Relaxed point defects in AlGaN2 (Pmc21)

Each is one defect in a periodic cell, named by the atoms that it adds and removes. Nearby atoms may have rearranged, and its site needn't be the most stable one. Unless it was free, the lattice is the bulk crystal's, which may come from another functional.

One interstitial H atom (Al12Ga12HN24, net moment 1 μB), relaxed in r2SCAN with the lattice free:
49
Lattice="-9.4411 -0.0001 -0.0001 -6.294 -5.4461 5.1054 6.2941 5.4453 5.1045" pbc="T T T"
Ga -4.716 1.79 2.537
Ga 1.574 1.805 2.544
Al -9.436 -0.903 2.565
Al -6.292 -0.904 2.551
Al -3.147 -0.903 2.564
Ga -1.571 1.813 2.567
N -11.013 -1.777 3.142
N -7.862 -1.78 3.145
N -4.721 -1.778 3.143
N -6.293 0.866 3.203
N -3.144 0.868 3.212
N 0.003 0.87 3.212
Al -9.419 -4.553 5.103
Al -6.31 -4.551 5.106
Al -12.587 -4.544 5.103
Ga -11.011 -1.814 5.104
Ga -7.861 -1.795 5.106
Ga -4.723 -1.812 5.103
Al -6.29 0.906 5.098
Al -3.147 0.903 5.106
Al 0.003 0.904 5.105
Ga -1.567 3.641 5.104
Ga 1.571 3.637 5.099
Ga -4.718 3.65 5.103
N -11.006 -3.676 5.681
N -4.724 -3.672 5.687
N -7.865 -3.634 5.721
N -4.72 1.784 5.684
N -1.571 1.779 5.684
N 1.578 1.778 5.685
N -9.44 -0.866 5.756
N -6.288 -0.861 5.762
N -3.146 -0.872 5.754
N -3.125 4.565 5.784
N 0.003 4.576 5.76
N 3.129 4.564 5.781
Al -9.435 -0.905 7.647
Al -3.149 -0.908 7.645
Ga -4.73 1.817 7.645
Ga -1.571 1.816 7.64
Ga 1.588 1.816 7.646
Al -6.291 -0.9 7.656
N -11.012 -1.799 8.221
N -7.864 -1.771 8.249
N -4.719 -1.78 8.24
N -6.291 0.871 8.311
N -3.158 0.877 8.29
N 0.016 0.879 8.294
H -1.571 0.038 9.384
